Relaxed structures: P6/mmm NdGa2(0001) on Pbcn Mo2C(101)

6 cells of NdGa2(0001) on 2 of Mo2C(101), with [1-100] along [10-1]; the film is strained by −4.1% and −4.8% in the plane and +5.3% along its normal. The learned potential PET-MAD placed the film on the substrate, for up to three pairs of terminations. DFT then relaxed up to 6 Å on each side of the interface, with the rest of the substrate held and the rest of the film rigid, and the same atoms of each slab alone.

The slab of Pbcn Mo2C(101) alone (28 C and 56 Mo atoms), relaxed in r2SCAN+rVV10:
84
Lattice="0 7.0287 0 -12.0925 0 0 0 0 25.6" pbc="T T F"
C -8.188 1.471 7
C -2.142 1.471 7
Mo -6.776 2.897 7.17
Mo -0.73 2.897 7.17
C -6.728 4.933 7.208
C -0.682 4.933 7.208
Mo -6.812 6.962 7.544
Mo -0.766 6.962 7.544
Mo -9.61 0.191 7.685
Mo -3.564 0.191 7.685
Mo -8.371 4.948 8.61
Mo -2.325 4.948 8.61
Mo -11.341 4.888 8.736
Mo -5.294 4.888 8.736
C -9.844 3.489 8.809
C -3.797 3.489 8.809
C -11.332 6.982 8.901
C -5.286 6.982 8.901
Mo -11.36 2.062 9.119
Mo -8.353 2.062 9.116
Mo -5.314 2.062 9.119
Mo -2.307 2.062 9.116
Mo -9.819 6.817 10.353
Mo -6.808 6.837 10.385
Mo -3.772 6.817 10.353
Mo -0.761 6.837 10.385
C -6.804 1.879 10.622
C -0.757 1.879 10.622
C -8.315 5.366 10.635
C -2.269 5.366 10.635
Mo -6.748 3.959 10.888
Mo -0.702 3.959 10.888
Mo -9.8 3.913 10.96
Mo -3.753 3.913 10.96
Mo -11.356 1.71 12.121
Mo -8.333 1.744 12.085
Mo -5.31 1.71 12.121
Mo -2.286 1.744 12.085
C -9.809 0.278 12.382
C -3.763 0.278 12.382
C -11.353 3.792 12.382
C -5.307 3.792 12.382
Mo -11.356 5.874 12.643
Mo -5.31 5.874 12.643
Mo -8.333 5.84 12.68
Mo -2.286 5.84 12.68
Mo -9.82 3.648 13.839
Mo -3.774 3.648 13.84
Mo -6.77 3.612 13.85
Mo -0.724 3.612 13.851
C -8.329 2.179 14.106
C -2.282 2.179 14.106
C -6.793 5.703 14.137
C -0.746 5.703 14.138
Mo -9.84 0.752 14.444
Mo -6.786 0.757 14.441
Mo -3.794 0.751 14.444
Mo -0.74 0.757 14.441
Mo -8.335 5.604 15.59
Mo -2.289 5.604 15.59
Mo -11.417 5.539 15.669
Mo -5.371 5.539 15.669
C -11.328 0.613 15.928
C -5.281 0.613 15.928
C -9.857 4.141 15.864
C -3.811 4.141 15.864
Mo -8.348 2.675 16.16
Mo -2.302 2.675 16.16
Mo -11.408 2.688 16.29
Mo -5.361 2.688 16.29
Mo -9.628 0.433 17.185
Mo -3.582 0.433 17.185
Mo -6.92 0.454 17.239
Mo -0.874 0.454 17.239
Mo -6.778 4.595 17.681
Mo -0.732 4.595 17.681
C -6.845 2.48 17.843
C -0.798 2.48 17.842
Mo -9.741 4.591 17.828
Mo -3.695 4.591 17.828
C -8.267 6.019 17.942
C -2.221 6.019 17.941
Mo -8.719 2.424 18.647
Mo -2.673 2.424 18.647

The slab of Pbcn Mo2C(101) alone (28 C and 56 Mo atoms), relaxed in r2SCAN+rVV10:
84
Lattice="0 7.0287 0 -12.0925 0 0 0 0 25.6" pbc="T T F"
C -8.216 1.522 7.285
C -2.17 1.522 7.285
Mo -9.82 2.809 7.429
Mo -3.774 2.809 7.429
Mo -6.723 2.997 7.505
Mo -0.677 2.997 7.505
C -6.76 5.011 7.559
C -0.714 5.011 7.559
Mo -6.91 0.011 7.947
Mo -0.863 0.011 7.947
Mo -9.688 0.204 8.069
Mo -3.642 0.204 8.069
Mo -8.36 4.959 8.971
Mo -2.313 4.959 8.971
Mo -11.366 4.918 9.086
Mo -5.319 4.918 9.086
C -9.825 3.468 9.303
C -3.778 3.468 9.303
C -11.366 6.984 9.305
C -5.32 6.984 9.305
Mo -11.399 2.04 9.542
Mo -5.353 2.04 9.542
Mo -8.299 1.981 9.578
Mo -2.253 1.981 9.578
Mo -9.813 6.823 10.762
Mo -6.807 6.833 10.798
Mo -3.767 6.823 10.762
Mo -0.76 6.833 10.798
C -8.326 5.369 11.028
C -2.28 5.369 11.028
C -6.796 1.877 11.075
C -0.75 1.877 11.075
Mo -6.775 3.964 11.323
Mo -0.728 3.964 11.323
Mo -9.811 3.92 11.35
Mo -3.765 3.92 11.35
Mo -11.356 1.71 12.536
Mo -8.333 1.744 12.499
Mo -5.31 1.71 12.536
Mo -2.286 1.744 12.499
C -9.809 0.278 12.797
C -3.763 0.278 12.797
C -11.353 3.792 12.797
C -5.307 3.792 12.797
Mo -8.333 5.84 13.095
Mo -2.286 5.84 13.095
Mo -11.356 5.874 13.058
Mo -5.31 5.874 13.058
Mo -6.783 3.625 14.251
Mo -0.736 3.625 14.251
Mo -9.801 3.686 14.257
Mo -3.755 3.686 14.257
C -6.802 5.713 14.525
C -0.755 5.713 14.525
C -8.328 2.209 14.581
C -2.282 2.209 14.581
Mo -9.833 0.767 14.842
Mo -6.79 0.76 14.83
Mo -3.787 0.767 14.842
Mo -0.743 0.76 14.83
Mo -11.397 5.543 16.032
Mo -5.351 5.543 16.032
Mo -8.296 5.606 16.056
Mo -2.25 5.606 16.056
C -11.358 0.594 16.32
C -5.311 0.594 16.32
C -9.822 4.131 16.307
C -3.775 4.131 16.307
Mo -8.371 2.638 16.617
Mo -2.324 2.638 16.617
Mo -11.348 2.658 16.564
Mo -5.302 2.658 16.564
Mo -9.643 0.362 17.519
Mo -3.597 0.363 17.519
Mo -6.879 0.544 17.686
Mo -0.833 0.545 17.686
Mo -6.777 4.541 18.032
Mo -0.732 4.541 18.032
C -6.75 2.521 18.084
C -0.704 2.521 18.085
Mo -9.836 4.834 18.165
Mo -3.79 4.834 18.165
C -8.183 6.062 18.364
C -2.137 6.062 18.364

The slab of Pbcn Mo2C(101) alone (28 C and 56 Mo atoms), relaxed in r2SCAN+rVV10:
84
Lattice="0 7.0287 0 -12.0925 0 0 0 0 25.6" pbc="T T F"
Mo -8.6 5.167 6.998
Mo -2.553 5.167 6.998
C -8.291 1.568 7.79
C -2.245 1.568 7.79
Mo -9.748 3.003 7.803
Mo -3.702 3.003 7.803
C -6.758 5.082 7.808
C -0.711 5.082 7.808
Mo -6.744 2.973 7.889
Mo -0.698 2.973 7.889
Mo -9.68 0.102 8.359
Mo -6.907 0.078 8.374
Mo -3.634 0.102 8.359
Mo -0.861 0.078 8.374
Mo -11.423 4.881 9.387
Mo -5.377 4.881 9.387
Mo -8.302 4.874 9.473
Mo -2.255 4.874 9.473
C -11.327 6.957 9.674
C -5.281 6.957 9.674
C -9.861 3.448 9.764
C -3.815 3.448 9.764
Mo -11.432 2.024 9.942
Mo -5.386 2.024 9.942
Mo -8.334 1.977 10.026
Mo -2.287 1.977 10.026
Mo -9.813 6.833 11.163
Mo -6.774 6.814 11.187
Mo -3.767 6.833 11.163
Mo -0.728 6.814 11.187
C -6.797 1.864 11.485
C -0.75 1.864 11.485
C -8.326 5.397 11.5
C -2.28 5.397 11.5
Mo -9.808 3.93 11.782
Mo -3.762 3.93 11.782
Mo -6.789 3.953 11.752
Mo -0.743 3.953 11.752
Mo -8.333 1.744 12.921
Mo -2.286 1.744 12.921
Mo -11.356 1.71 12.958
Mo -5.31 1.71 12.958
C -9.809 0.278 13.219
C -3.763 0.278 13.219
C -11.353 3.792 13.219
C -5.307 3.792 13.219
Mo -8.325 5.843 13.534
Mo -2.278 5.843 13.534
Mo -11.355 5.869 13.495
Mo -5.309 5.869 13.495
Mo -6.76 3.63 14.699
Mo -0.713 3.63 14.699
Mo -9.772 3.668 14.653
Mo -3.726 3.668 14.653
C -8.305 2.199 14.984
C -2.258 2.199 14.984
C -6.793 5.691 15.011
C -0.746 5.691 15.011
Mo -6.776 0.75 15.25
Mo -0.73 0.75 15.25
Mo -9.838 0.771 15.259
Mo -3.792 0.771 15.259
Mo -11.317 5.512 16.486
Mo -8.336 5.526 16.549
Mo -5.27 5.512 16.486
Mo -2.29 5.526 16.549
C -11.323 0.581 16.716
C -5.277 0.581 16.716
C -9.819 4.099 16.771
C -3.773 4.099 16.771
Mo -11.325 2.688 16.931
Mo -5.279 2.688 16.931
Mo -8.387 2.627 16.999
Mo -2.341 2.627 16.999
Mo -9.649 0.388 17.961
Mo -3.603 0.388 17.961
Mo -6.775 0.61 18.06
Mo -0.729 0.61 18.06
C -6.744 2.618 18.405
C -0.698 2.618 18.405
Mo -6.85 4.658 18.361
Mo -0.804 4.658 18.361
C -8.168 6.197 18.63
C -2.122 6.197 18.63
